Relaxed structures: P-31c Ti3O(0001) on P-3m1 La2O3(0001)

4 cells of Ti3O(0001) on 7 of La2O3(0001), with [11-20] along [5-4-10]; the film is strained by +1.2% and +1.2% in the plane and −0.7% along its normal. The learned potential PET-MAD placed the film on the substrate, for up to three pairs of terminations. DFT then relaxed up to 6 Å on each side of the interface, with the rest of the substrate held and the rest of the film rigid, and the same atoms of each slab alone.

The interface (42 La, 87 O and 72 Ti atoms), relaxed in r2SCAN+rVV10:
201
Lattice="-1.9621 10.1951 0 -7.8482 -6.7967 0 0 0 44.8" pbc="T T F"
O -7.849 -4.535 6.74
O -5.888 -1.136 6.74
O -1.963 -1.136 6.74
O -7.849 2.262 6.74
O -3.925 2.262 6.74
O -5.887 5.66 6.74
O -1.963 5.66 6.74
La -7.851 -2.271 7.368
La -3.927 -2.271 7.368
La -5.889 1.127 7.368
La -1.965 1.127 7.368
La -7.851 4.525 7.368
La -3.927 4.525 7.368
La -1.965 7.924 7.368
O -7.846 -6.79 8.903
O -5.883 -3.392 8.903
O -7.846 0.007 8.903
O -3.921 0.007 8.903
O -5.883 3.405 8.903
O -1.959 3.405 8.903
O -3.921 6.803 8.903
La -7.851 -4.533 10.397
La -5.889 -1.135 10.397
La -1.965 -1.135 10.397
La -7.851 2.263 10.397
La -3.927 2.263 10.397
La -5.889 5.662 10.397
La -1.965 5.662 10.397
O -7.846 -2.265 11.07
O -3.922 -2.265 11.07
O -5.884 1.134 11.07
O -1.96 1.134 11.07
O -7.846 4.532 11.07
O -3.922 4.532 11.07
O -1.96 7.93 11.07
O -7.848 -4.531 12.836
O -5.886 -1.133 12.836
O -1.962 -1.133 12.836
O -7.848 2.266 12.836
O -3.924 2.266 12.836
O -5.886 5.664 12.836
O -1.962 5.664 12.836
La -7.848 -2.266 13.495
La -3.924 -2.266 13.495
La -5.886 1.133 13.495
La -1.962 1.133 13.495
La -7.848 4.531 13.495
La -3.924 4.531 13.495
La -1.962 7.929 13.495
O -5.886 -3.398 14.985
O -7.848 0 14.985
O -3.924 0 14.985
O 0 0 14.985
O -5.886 3.398 14.985
O -1.962 3.398 14.985
O -3.924 6.797 14.985
La -7.848 -4.531 16.476
La -5.886 -1.133 16.476
La -1.962 -1.133 16.476
La -7.848 2.266 16.476
La -3.924 2.266 16.476
La -5.886 5.664 16.476
La -1.962 5.664 16.476
O -7.848 -2.266 17.134
O -3.924 -2.266 17.134
O -5.886 1.133 17.134
O -1.962 1.133 17.134
O -7.848 4.531 17.134
O -3.924 4.531 17.134
O -1.962 7.929 17.134
O -2.047 -1.182 18.91
O -5.854 -1.058 18.892
O -3.861 2.225 18.907
O -1.967 5.683 18.887
O -7.821 -4.527 19.003
O -7.834 2.275 19.03
O -5.914 5.677 18.964
La -4.009 -2.256 19.617
La -7.847 -2.189 19.597
La -1.923 1.06 19.596
La -5.819 1.176 19.641
La -7.846 4.525 19.563
La -3.901 4.53 19.578
La -2.002 7.909 19.589
O -0.484 -0.251 21.209
O -7.952 0.052 21.196
O -1.769 3.494 21.217
O -3.905 6.617 21.19
O -6.144 -2.711 21.333
O -3.921 0.01 21.317
O -5.223 3.289 21.256
O -7.783 4.521 21.913
La -7.576 -4.294 22.614
La -2.128 -1.502 22.563
La -8.312 2.322 22.635
La -3.509 2.327 22.587
La -1.957 5.705 22.594
La -6.105 -0.75 22.67
La -5.753 5.289 22.719
O -3.5 4.516 24.039
O -2.285 7.639 24.044
O -8.048 -1.721 24.106
O -7.125 1.197 24.335
O -1.409 2.304 24.283
O -5.277 7.051 24.296
O -6.186 -3.911 24.434
O -9.167 3.57 24.414
O -2.356 -0.397 24.483
O -4.333 1.72 24.543
Ti -8.49 0.073 25.417
Ti -1.674 4.036 25.428
Ti -3.656 6.336 25.404
Ti -4.609 3.519 25.542
Ti -2.612 9.175 25.527
Ti -7.551 -5.046 25.628
Ti -6.621 -2.205 25.559
Ti -3.627 -1.577 25.601
Ti -5.606 0.689 25.646
Ti -2.642 1.22 25.625
Ti -7.532 2.942 25.605
Ti -6.594 5.861 25.633
Ti -7.894 -3.332 27.745
Ti -8.846 1.75 27.734
Ti -2.942 2.977 27.747
Ti -2.035 5.787 27.68
Ti -3.934 8.035 27.727
Ti -5.008 -2.693 27.786
Ti -6.894 -0.432 27.765
Ti -3.955 0.071 27.814
Ti -1.036 0.658 27.802
Ti -5.926 2.394 27.785
Ti -7.842 4.675 27.799
Ti -4.917 5.198 27.75
O -6.262 -3.85 29.015
O -5.282 -1.022 29.017
O -2.319 -0.479 29.009
O -7.235 1.24 29.003
O -1.344 2.38 29.001
O -6.236 4.078 29.006
O -3.294 4.652 28.981
O -2.323 7.46 28.974
Ti -7.562 -4.954 30.239
Ti -6.544 -2.173 30.24
Ti -3.638 -1.556 30.239
Ti -8.543 0.144 30.239
Ti -5.624 0.654 30.239
Ti -2.62 1.225 30.24
Ti -7.525 2.924 30.24
Ti -4.619 3.542 30.239
Ti -1.7 4.052 30.239
Ti -6.605 5.752 30.239
Ti -3.601 6.323 30.24
Ti -2.681 9.15 30.239
Ti -7.918 -3.277 32.45
Ti -6.9 -0.494 32.449
Ti -3.994 0.121 32.45
Ti -8.899 1.82 32.45
Ti -2.976 2.904 32.449
Ti -7.881 4.603 32.449
Ti -4.975 5.219 32.45
Ti -3.957 8.002 32.449
Ti -4.914 -2.703 32.451
Ti -0.99 0.695 32.451
Ti -5.895 2.394 32.451
Ti -1.971 5.793 32.451
O -8.213 -1.591 33.687
O -5.271 -1.024 33.696
O -4.289 1.807 33.687
O -1.347 2.374 33.696
O -9.194 3.506 33.687
O -6.252 4.073 33.696
O -5.27 6.905 33.687
O -2.328 7.472 33.696
Ti -7.582 -5.01 34.916
Ti -6.582 -2.128 34.916
Ti -3.658 -1.612 34.916
Ti -8.563 0.087 34.916
Ti -5.568 0.661 34.917
Ti -2.658 1.27 34.916
Ti -7.563 2.97 34.916
Ti -4.638 3.486 34.916
Ti -1.644 4.06 34.917
Ti -6.549 5.759 34.917
Ti -3.639 6.368 34.916
Ti -2.625 9.157 34.917
Ti -7.938 -3.338 37.112
Ti -4.961 -2.645 37.111
Ti -6.837 -0.479 37.118
Ti -4.014 0.06 37.112
Ti -1.037 0.753 37.111
Ti -8.919 1.759 37.112
Ti -5.942 2.452 37.111
Ti -2.913 2.92 37.118
Ti -7.818 4.619 37.118
Ti -4.995 5.158 37.112
Ti -2.018 5.851 37.111
Ti -3.894 8.017 37.118
O -5.27 -1.019 38.107
O -1.346 2.379 38.107
O -6.251 4.078 38.107
O -2.327 7.477 38.107

The strained slab of P-31c Ti3O(0001) alone (24 O and 72 Ti atoms), relaxed in r2SCAN+rVV10:
96
Lattice="-1.9621 10.1951 0 -7.8482 -6.7967 0 0 0 26.88" pbc="T T F"
O -8.193 -1.571 6.694
O -4.269 1.828 6.694
O -9.174 3.527 6.694
O -5.25 6.925 6.694
Ti -7.529 -5.028 7.66
Ti -6.62 -2.119 7.66
Ti -3.605 -1.63 7.66
Ti -8.51 0.069 7.66
Ti -5.536 0.739 7.662
Ti -2.696 1.279 7.66
Ti -7.601 2.979 7.66
Ti -4.586 3.468 7.66
Ti -1.612 4.137 7.662
Ti -6.517 5.836 7.662
Ti -3.677 6.377 7.66
Ti -2.593 9.235 7.662
Ti -7.861 -3.303 9.848
Ti -4.955 -2.691 9.848
Ti -6.862 -0.416 9.85
Ti -3.937 0.095 9.848
Ti -1.03 0.707 9.848
Ti -8.842 1.795 9.848
Ti -5.936 2.406 9.848
Ti -2.938 2.982 9.85
Ti -7.843 4.681 9.85
Ti -4.918 5.193 9.848
Ti -2.011 5.805 9.848
Ti -3.919 8.079 9.85
O -6.231 -3.836 11.096
O -5.251 -1.005 11.095
O -2.307 -0.438 11.096
O -7.212 1.262 11.096
O -1.327 2.394 11.095
O -6.232 4.093 11.095
O -3.288 4.66 11.096
O -2.308 7.491 11.095
Ti -7.545 -4.933 12.332
Ti -6.527 -2.152 12.333
Ti -3.621 -1.534 12.332
Ti -8.526 0.165 12.332
Ti -5.607 0.675 12.332
Ti -2.603 1.246 12.333
Ti -7.508 2.946 12.333
Ti -4.602 3.563 12.332
Ti -1.683 4.074 12.332
Ti -6.588 5.773 12.332
Ti -3.584 6.344 12.333
Ti -2.664 9.171 12.332
Ti -7.901 -3.256 14.543
Ti -4.897 -2.682 14.544
Ti -6.883 -0.473 14.542
Ti -3.977 0.143 14.543
Ti -0.973 0.716 14.544
Ti -8.882 1.842 14.543
Ti -5.878 2.416 14.544
Ti -2.959 2.925 14.542
Ti -7.864 4.624 14.542
Ti -4.958 5.24 14.543
Ti -1.954 5.814 14.544
Ti -3.94 8.023 14.542
O -8.196 -1.57 15.781
O -5.254 -1.003 15.789
O -4.272 1.829 15.781
O -1.33 2.395 15.789
O -9.177 3.528 15.781
O -6.236 4.094 15.789
O -5.253 6.926 15.781
O -2.311 7.493 15.789
Ti -7.565 -4.989 17.009
Ti -6.565 -2.107 17.009
Ti -3.641 -1.59 17.009
Ti -8.546 0.109 17.009
Ti -5.551 0.682 17.01
Ti -2.641 1.292 17.009
Ti -7.546 2.991 17.009
Ti -4.622 3.507 17.009
Ti -1.627 4.081 17.01
Ti -6.532 5.78 17.01
Ti -3.622 6.389 17.009
Ti -2.608 9.178 17.01
Ti -7.921 -3.317 19.205
Ti -4.945 -2.624 19.204
Ti -6.82 -0.458 19.211
Ti -3.997 0.081 19.205
Ti -1.02 0.774 19.204
Ti -8.902 1.781 19.205
Ti -5.926 2.473 19.204
Ti -2.896 2.941 19.211
Ti -7.801 4.64 19.211
Ti -4.978 5.179 19.205
Ti -2.002 5.872 19.204
Ti -3.877 8.038 19.211
O -5.253 -0.998 20.201
O -1.329 2.4 20.201
O -6.234 4.099 20.201
O -2.31 7.498 20.201

The strained slab of P-31c Ti3O(0001) alone (24 O and 72 Ti atoms), relaxed in r2SCAN+rVV10:
96
Lattice="-1.9621 10.1951 0 -7.8482 -6.7967 0 0 0 25.6" pbc="T T F"
Ti -7.857 -4.55 6.526
Ti -4.908 -3.971 6.529
Ti -6.857 -1.722 6.538
Ti -3.933 -1.152 6.526
Ti -0.984 -0.573 6.529
Ti -8.838 0.547 6.526
Ti -5.889 1.127 6.529
Ti -2.933 1.676 6.538
Ti -7.839 3.375 6.538
Ti -4.914 3.946 6.526
Ti -1.965 4.525 6.529
Ti -3.914 6.774 6.538
Ti -7.48 -6.26 8.69
Ti -6.571 -3.442 8.693
Ti -3.556 -2.862 8.69
Ti -8.461 -1.163 8.69
Ti -5.566 -0.54 8.691
Ti -2.647 -0.044 8.693
Ti -7.552 1.655 8.693
Ti -4.537 2.236 8.69
Ti -1.642 2.859 8.691
Ti -6.547 4.558 8.691
Ti -3.628 5.053 8.693
Ti -2.623 7.956 8.691
O -6.212 -5.115 9.949
O -2.287 -1.716 9.949
O -7.192 -0.017 9.949
O -3.268 3.381 9.949
O -8.173 -2.848 9.951
O -4.249 0.55 9.951
O -9.154 2.25 9.951
O -5.23 5.648 9.951
Ti -7.822 -4.523 11.184
Ti -4.895 -4.016 11.184
Ti -6.899 -1.705 11.185
Ti -3.898 -1.124 11.184
Ti -0.971 -0.618 11.184
Ti -8.803 0.575 11.184
Ti -5.876 1.082 11.184
Ti -2.975 1.693 11.185
Ti -7.88 3.392 11.185
Ti -4.879 3.973 11.184
Ti -1.952 4.48 11.184
Ti -3.956 6.79 11.185
Ti -7.528 -6.213 13.396
Ti -6.504 -3.425 13.395
Ti -3.604 -2.815 13.396
Ti -8.509 -1.116 13.396
Ti -5.582 -0.609 13.397
Ti -2.579 -0.026 13.395
Ti -7.485 1.673 13.395
Ti -4.585 2.283 13.396
Ti -1.658 2.79 13.397
Ti -6.563 4.489 13.397
Ti -3.561 5.071 13.395
Ti -2.639 7.887 13.397
O -6.211 -5.114 14.64
O -5.231 -2.283 14.635
O -2.287 -1.715 14.64
O -7.192 -0.016 14.64
O -1.307 1.115 14.635
O -6.213 2.815 14.635
O -3.268 3.382 14.64
O -2.288 6.213 14.635
Ti -7.842 -4.58 15.857
Ti -4.931 -3.971 15.858
Ti -6.843 -1.7 15.859
Ti -3.917 -1.182 15.857
Ti -1.006 -0.572 15.858
Ti -8.823 0.518 15.857
Ti -5.912 1.127 15.858
Ti -2.919 1.699 15.859
Ti -7.824 3.398 15.859
Ti -4.899 3.916 15.857
Ti -1.988 4.525 15.858
Ti -3.9 6.796 15.859
Ti -7.436 -6.273 18.115
Ti -6.611 -3.469 18.115
Ti -3.512 -2.875 18.115
Ti -8.417 -1.176 18.115
Ti -5.576 -0.494 18.115
Ti -2.687 -0.071 18.115
Ti -7.592 1.628 18.115
Ti -4.493 2.223 18.115
Ti -1.652 2.904 18.115
Ti -6.557 4.603 18.115
Ti -3.668 5.027 18.115
Ti -2.633 8.002 18.115
O -6.211 -5.112 19.047
O -8.177 -2.845 19.049
O -2.287 -1.714 19.047
O -7.192 -0.014 19.047
O -4.253 0.554 19.049
O -9.158 2.253 19.049
O -3.268 3.384 19.047
O -5.234 5.651 19.049

The interface (42 La, 87 O and 72 Ti atoms), relaxed in r2SCAN+rVV10:
201
Lattice="-1.9621 10.1951 0 -7.8482 -6.7967 0 0 0 44.8" pbc="T T F"
O -7.849 -4.535 7.116
O -5.888 -1.136 7.116
O -1.963 -1.136 7.116
O -7.849 2.262 7.116
O -3.925 2.262 7.116
O -5.887 5.66 7.116
O -1.963 5.66 7.116
La -7.851 -2.271 7.744
La -3.927 -2.271 7.744
La -5.889 1.127 7.744
La -1.965 1.127 7.744
La -7.851 4.525 7.744
La -3.927 4.525 7.744
La -1.965 7.924 7.744
O -7.846 -6.79 9.279
O -5.883 -3.392 9.279
O -7.846 0.007 9.279
O -3.921 0.007 9.279
O -5.883 3.405 9.279
O -1.959 3.405 9.279
O -3.921 6.803 9.279
La -7.851 -4.533 10.773
La -5.889 -1.135 10.773
La -1.965 -1.135 10.773
La -7.851 2.263 10.773
La -3.927 2.263 10.773
La -5.889 5.662 10.773
La -1.965 5.662 10.773
O -7.846 -2.265 11.446
O -3.922 -2.265 11.446
O -5.884 1.134 11.446
O -1.96 1.134 11.446
O -7.846 4.532 11.446
O -3.922 4.532 11.446
O -1.96 7.93 11.446
O -7.848 -4.531 13.212
O -5.886 -1.133 13.212
O -1.962 -1.133 13.212
O -7.848 2.266 13.212
O -3.924 2.266 13.212
O -5.886 5.664 13.212
O -1.962 5.664 13.212
La -7.848 -2.266 13.87
La -3.924 -2.266 13.87
La -5.886 1.133 13.87
La -1.962 1.133 13.87
La -7.848 4.531 13.87
La -3.924 4.531 13.87
La -1.962 7.929 13.87
O -5.886 -3.398 15.361
O -7.848 0 15.361
O -3.924 0 15.361
O 0 0 15.361
O -5.886 3.398 15.361
O -1.962 3.398 15.361
O -3.924 6.797 15.361
La -7.848 -4.531 16.851
La -5.886 -1.133 16.851
La -1.962 -1.133 16.851
La -7.848 2.266 16.851
La -3.924 2.266 16.851
La -5.886 5.664 16.851
La -1.962 5.664 16.851
O -7.848 -2.266 17.51
O -3.924 -2.266 17.51
O -5.886 1.133 17.51
O -1.962 1.133 17.51
O -7.848 4.531 17.51
O -3.924 4.531 17.51
O -1.962 7.929 17.51
O -5.874 -1.173 19.272
O -3.902 2.247 19.259
O -5.909 5.658 19.273
O -1.903 -1.11 19.449
O -7.884 2.316 19.395
O -1.943 5.659 19.409
O -7.866 -4.51 19.494
La -3.92 -2.291 20.016
La -7.803 -2.202 20.023
La -5.844 1.107 19.996
La -2.029 1.166 20.003
La -3.97 4.483 20.016
La -7.804 4.583 19.973
La -1.931 7.884 19.994
O -7.306 0.26 21.594
O -5.392 -3.232 21.686
O -4.21 -0.152 21.689
O -5.636 3.208 21.7
O -2.625 3.555 21.721
O -4.273 6.513 21.693
O -1.617 0.848 22.304
O -8.22 4.326 22.273
O -2.02 8.147 22.329
O -8.046 -2.22 22.37
La -7.772 2.177 22.929
La -6.018 -1.282 23.018
La -6.017 5.432 22.97
La -2.122 -1.266 23.105
La -3.715 2.034 23.079
La -2.182 5.624 23.056
La -7.907 -4.419 23.161
O -3.96 -2.339 24.845
O -2.019 3.284 24.799
O -3.975 5.579 24.832
O -3.014 0.446 24.943
O -6.854 -2.935 24.961
O -8.865 -0.619 25.008
O -5.946 -0.052 25.026
O -4.986 2.737 24.965
O -7.876 -5.755 25.102
O -6.907 5.012 25.068
O -3.017 8.431 25.107
O -7.895 2.18 25.176
Ti -8.521 -2.364 26.094
Ti -1.698 1.602 26.126
Ti -3.638 3.896 26.07
Ti -5.567 6.171 26.137
Ti -6.552 -4.621 26.2
Ti -5.583 -1.814 26.169
Ti -2.696 -1.206 26.207
Ti -7.567 0.462 26.188
Ti -4.638 1.031 26.163
Ti -9.541 2.759 26.199
Ti -6.559 3.32 26.192
Ti -2.663 6.734 26.168
Ti -2.292 4.991 28.348
Ti -8.249 -4.075 28.376
Ti -5.215 -3.499 28.388
Ti -7.243 -1.215 28.38
Ti -4.332 -0.675 28.398
Ti -1.338 -0.081 28.404
Ti -9.234 1.011 28.414
Ti -6.221 1.599 28.409
Ti -3.323 2.229 28.36
Ti -8.216 3.918 28.423
Ti -5.271 4.434 28.372
Ti -4.297 7.317 28.391
O -7.894 -5.745 29.64
O -3.961 -2.351 29.639
O -8.868 -0.669 29.632
O -5.933 -0.096 29.638
O -4.937 2.754 29.632
O -2.004 3.315 29.622
O -6.889 5.012 29.637
O -2.988 8.412 29.64
Ti -6.573 -4.652 30.876
Ti -8.571 -2.34 30.875
Ti -5.571 -1.767 30.876
Ti -2.649 -1.254 30.876
Ti -7.554 0.445 30.876
Ti -4.647 1.059 30.875
Ti -1.647 1.631 30.876
Ti -9.552 2.758 30.875
Ti -6.552 3.331 30.876
Ti -3.63 3.844 30.876
Ti -5.628 6.156 30.875
Ti -2.628 6.729 30.876
Ti -8.22 -4.013 33.074
Ti -5.298 -3.507 33.076
Ti -7.196 -1.232 33.075
Ti -4.296 -0.615 33.074
Ti -1.373 -0.109 33.076
Ti -9.201 1.084 33.074
Ti -6.279 1.59 33.076
Ti -3.272 2.166 33.075
Ti -8.177 3.865 33.075
Ti -5.277 4.482 33.074
Ti -2.355 4.989 33.076
Ti -4.253 7.264 33.075
O -6.905 -2.917 34.32
O -5.926 -0.085 34.32
O -2.981 0.482 34.32
O -7.886 2.181 34.32
O -2.002 3.314 34.32
O -6.907 5.013 34.32
O -3.962 5.579 34.32
O -2.983 8.411 34.32
Ti -6.547 -4.589 35.544
Ti -8.532 -2.394 35.545
Ti -5.634 -1.771 35.544
Ti -2.623 -1.191 35.544
Ti -7.528 0.508 35.544
Ti -4.607 1.005 35.545
Ti -1.71 1.627 35.544
Ti -9.513 2.704 35.545
Ti -6.615 3.326 35.544
Ti -3.604 3.906 35.544
Ti -5.588 6.102 35.545
Ti -2.691 6.724 35.544
Ti -8.209 -4.052 37.719
Ti -5.263 -3.472 37.715
Ti -7.235 -1.209 37.715
Ti -4.284 -0.654 37.719
Ti -1.339 -0.074 37.715
Ti -9.19 1.045 37.719
Ti -6.244 1.625 37.715
Ti -3.311 2.19 37.715
Ti -8.216 3.889 37.715
Ti -5.266 4.444 37.719
Ti -2.32 5.024 37.715
Ti -4.292 7.287 37.715

The strained slab of P-31c Ti3O(0001) alone (24 O and 72 Ti atoms), relaxed in r2SCAN+rVV10:
96
Lattice="-1.9621 10.1951 0 -7.8482 -6.7967 0 0 0 25.6" pbc="T T F"
O -6.884 -2.931 6.548
O -2.96 0.467 6.548
O -7.865 2.166 6.548
O -3.941 5.565 6.548
O -5.904 -0.099 6.558
O -1.98 3.299 6.558
O -6.885 4.998 6.557
O -2.961 8.397 6.558
Ti -6.478 -4.558 7.481
Ti -8.499 -2.472 7.481
Ti -5.679 -1.764 7.482
Ti -2.554 -1.16 7.482
Ti -7.46 0.539 7.482
Ti -4.575 0.927 7.481
Ti -1.755 1.634 7.482
Ti -9.48 2.626 7.481
Ti -6.66 3.333 7.482
Ti -3.535 3.938 7.482
Ti -5.555 6.024 7.481
Ti -2.736 6.732 7.482
Ti -8.213 -4.083 9.727
Ti -5.224 -3.507 9.725
Ti -7.216 -1.203 9.726
Ti -4.289 -0.685 9.727
Ti -1.3 -0.108 9.725
Ti -9.194 1.015 9.727
Ti -6.205 1.591 9.725
Ti -3.292 2.196 9.726
Ti -8.197 3.895 9.726
Ti -5.27 4.413 9.727
Ti -2.281 4.989 9.725
Ti -4.273 7.293 9.726
O -7.864 -5.764 10.97
O -3.939 -2.365 10.97
O -8.845 -0.666 10.97
O -5.901 -0.1 10.969
O -4.921 2.732 10.97
O -1.977 3.299 10.969
O -6.882 4.998 10.969
O -2.958 8.396 10.969
Ti -6.55 -4.665 12.204
Ti -8.549 -2.353 12.203
Ti -5.548 -1.78 12.204
Ti -2.626 -1.267 12.204
Ti -7.531 0.433 12.204
Ti -4.624 1.046 12.203
Ti -1.624 1.619 12.204
Ti -9.53 2.745 12.203
Ti -6.529 3.318 12.204
Ti -3.607 3.831 12.204
Ti -5.606 6.143 12.203
Ti -2.605 6.716 12.204
Ti -8.197 -4.026 14.403
Ti -5.275 -3.52 14.404
Ti -7.173 -1.245 14.404
Ti -4.273 -0.628 14.403
Ti -1.351 -0.122 14.404
Ti -9.178 1.071 14.403
Ti -6.256 1.578 14.404
Ti -3.249 2.153 14.404
Ti -8.155 3.853 14.404
Ti -5.254 4.47 14.403
Ti -2.332 4.976 14.404
Ti -4.23 7.251 14.404
O -6.883 -2.93 15.648
O -5.903 -0.098 15.648
O -2.958 0.469 15.648
O -7.864 2.168 15.648
O -1.979 3.301 15.648
O -6.884 5 15.648
O -3.939 5.566 15.648
O -2.96 8.398 15.648
Ti -6.524 -4.602 16.872
Ti -8.509 -2.407 16.873
Ti -5.611 -1.784 16.872
Ti -2.6 -1.204 16.872
Ti -7.505 0.495 16.872
Ti -4.585 0.992 16.873
Ti -1.687 1.614 16.872
Ti -9.49 2.691 16.873
Ti -6.592 3.313 16.872
Ti -3.581 3.893 16.872
Ti -5.566 6.089 16.873
Ti -2.668 6.712 16.872
Ti -8.186 -4.065 19.047
Ti -5.24 -3.485 19.043
Ti -7.212 -1.222 19.044
Ti -4.262 -0.667 19.047
Ti -1.316 -0.087 19.043
Ti -9.167 1.032 19.047
Ti -6.221 1.612 19.043
Ti -3.288 2.177 19.044
Ti -8.193 3.876 19.044
Ti -5.243 4.431 19.047
Ti -2.297 5.011 19.043
Ti -4.269 7.274 19.044
